Relaxed structures: AlAs0.6875Sb0.3125/In0.4375Ga0.5625As on InP(001)

Each layer is strained to the substrate's lattice, and an alloy is one quasirandom cell.

A superlattice of the two layers (Al24As42Ga14In10Sb6), relaxed in r2SCAN:
96
Lattice="8.3226 0 0 0 8.3226 0 0 0 34.6483" pbc="T T T"
Al 0.075 8.308 0.708
Al 8.314 4.179 0.807
Al 4.08 8.307 0.753
Al 4.167 4.178 0.854
As 2.071 4.167 2.203
As 6.249 4.183 2.236
As 2.069 8.319 2.166
Sb 6.249 8.297 2.231
Al 2.074 2.066 3.56
Al 2.082 6.258 3.581
Al 6.244 2.175 3.678
Al 6.239 6.143 3.731
As 0.037 2.077 4.989
As 4.121 2.078 4.99
As 0.045 6.246 5.012
As 4.116 6.244 5.048
Al 0.111 4.156 6.336
Al 0.013 0.006 6.393
Al 4.148 0.028 6.428
Al 4.043 4.134 6.375
As 2.059 0.023 7.812
As 6.266 0.033 7.799
As 2.054 4.132 7.818
Sb 6.26 4.142 7.826
Al 2.067 6.229 9.141
Al 1.985 2.088 9.239
Al 6.253 6.363 9.255
Al 6.359 1.975 9.351
As 0.052 2.079 10.807
Sb 4.132 2.076 10.773
Sb 0.04 6.243 10.816
Sb 4.12 6.237 10.783
Al 0.134 0.104 12.296
Al 0.012 4.059 12.342
Al 4.015 0.004 12.353
Al 4.161 4.146 12.395
As 2.071 0.021 13.836
Sb 6.24 0.022 13.751
As 2.086 4.136 13.773
As 6.245 4.124 13.756
Al 2.114 2.098 15.213
Al 6.234 6.138 15.192
Al 2.092 6.221 15.163
Al 6.208 2.17 15.271
As 0.014 2.103 16.516
As 0.001 6.211 16.472
As 4.167 6.222 16.595
As 4.147 2.095 16.677
Ga 4.155 4.186 18.05
Ga 4.176 8.292 18.047
In 8.299 8.302 18.044
In 0.001 4.176 18.099
As 2.197 4.248 19.515
As 6.121 4.162 19.545
As 2.171 8.231 19.495
As 6.143 8.322 19.565
Ga 6.177 2.097 20.946
Ga 2.136 6.235 20.942
Ga 6.188 6.227 20.93
In 2.131 2.082 20.983
As 8.317 6.163 22.243
As 8.202 2.173 22.355
As 4.169 6.247 22.38
As 4.274 2.075 22.498
Ga 4.192 4.198 23.793
Ga 8.278 4.205 23.765
Ga 4.204 8.286 23.807
In 8.284 8.293 23.796
As 2.083 4.164 25.099
As 2.191 0.005 25.192
As 6.225 4.27 25.219
As 6.134 8.223 25.311
In 2.152 2.109 26.743
In 6.186 2.106 26.745
In 2.141 6.22 26.736
Ga 6.186 6.227 26.735
As 8.215 6.245 28.098
As 0.006 2.077 28.221
As 4.276 6.223 28.314
As 4.173 2.094 28.439
In 8.27 4.201 29.719
In 8.287 8.28 29.734
Ga 4.214 4.197 29.768
Ga 4.205 8.282 29.758
As 2.166 4.28 31.118
As 2.174 8.205 31.162
As 6.158 4.163 31.293
As 6.155 8.319 31.291
In 2.113 2.107 32.577
Ga 2.12 6.213 32.617
Ga 6.199 2.082 32.673
Ga 6.208 6.239 32.674
As 0.023 6.221 33.998
As 4.22 2.105 34.143
As 8.255 2.103 34.069
As 4.14 6.218 34.071
